Relaxed structures: Fm-3m KI(100) on Pm-3m CsPbF3(100)

1 cell of KI(100) on 1 of CsPbF3(100), with [01-1] along [010]; the film is strained by −3.2% and −3.2% in the plane and +0.5% along its normal. The learned potential PET-MAD placed the film on the substrate, for up to three pairs of terminations. DFT then relaxed up to 6 Å on each side of the interface, with the rest of the substrate held and the rest of the film rigid, and the same atoms of each slab alone.

The interface (4 Cs, 12 F, 6 I, 6 K and 4 Pb atoms), relaxed in r2SCAN+rVV10:
32
Lattice="4.8015 0 0 0 4.8015 0 0 0 50.4" pbc="T T F"
Pb 2.391 2.399 6.575
F 2.389 0.003 6.984
F 4.801 2.4 6.984
F 2.397 2.399 8.782
Cs 4.796 4.801 8.923
F 2.401 0 11.273
F 0 2.401 11.273
Pb 2.401 2.401 11.273
Cs 0 0 13.674
F 2.401 2.401 13.674
F 2.401 0 16.074
F 0 2.401 16.074
Pb 2.401 2.401 16.074
Cs 0 0 18.475
F 2.401 2.401 18.475
F 0.18 2.389 20.517
F 2.29 0.004 20.666
Pb 2.436 2.397 20.853
Cs 0.024 4.792 22.747
F 1.768 2.371 23.231
K 1.888 2.342 25.944
I 4.271 4.74 26.322
I 1.896 2.315 29.647
K 4.298 4.715 29.78
K 1.914 2.302 33.243
I 4.315 4.702 33.243
I 1.914 2.302 36.768
K 4.315 4.702 36.768
K 1.922 2.31 40.296
I 4.324 4.712 40.267
I 1.918 2.311 43.821
K 4.32 4.71 43.763

The strained slab of Fm-3m KI(100) alone (6 I and 6 K atoms), relaxed in r2SCAN+rVV10:
12
Lattice="4.8015 0 0 0 4.8015 0 0 0 30.72" pbc="T T F"
I 4.329 4.707 6.545
K 1.93 2.304 6.609
I 1.927 2.301 10.101
K 4.329 4.701 10.07
K 1.925 2.294 13.597
I 4.325 4.695 13.597
I 1.925 2.294 17.122
K 4.325 4.695 17.122
I 4.334 4.705 20.621
K 1.932 2.303 20.65
K 4.33 4.703 24.118
I 1.928 2.304 24.175

The interface (4 Cs, 12 F, 6 I, 6 K and 4 Pb atoms), relaxed in r2SCAN+rVV10:
32
Lattice="4.8015 0 0 0 4.8015 0 0 0 50.4" pbc="T T F"
F 2.376 2.401 6.535
Cs 0.022 0.003 6.699
F 2.346 0.023 8.726
F 0.057 2.371 8.72
Pb 2.434 2.416 8.834
Cs 0 0 11.375
F 2.401 2.401 11.375
F 2.401 0 13.775
F 0 2.401 13.775
Pb 2.401 2.401 13.775
Cs 0 0 16.176
F 2.401 2.401 16.176
F 2.401 0 18.577
F 0 2.401 18.577
Pb 2.401 2.401 18.577
Cs 4.795 0.013 20.949
F 2.459 2.404 21.045
F 0.102 2.415 22.697
F 2.368 0.012 23.144
Pb 2.367 2.412 23.273
K 2.561 0.018 26.174
I 0.157 2.419 26.317
I 2.578 0.022 29.733
K 0.178 2.423 29.806
K 2.585 0.023 33.292
I 0.185 2.424 33.292
I 2.585 0.023 36.817
K 0.185 2.424 36.817
K 2.593 0.031 40.345
I 0.193 2.433 40.316
K 0.189 2.432 43.813
I 2.589 0.032 43.871
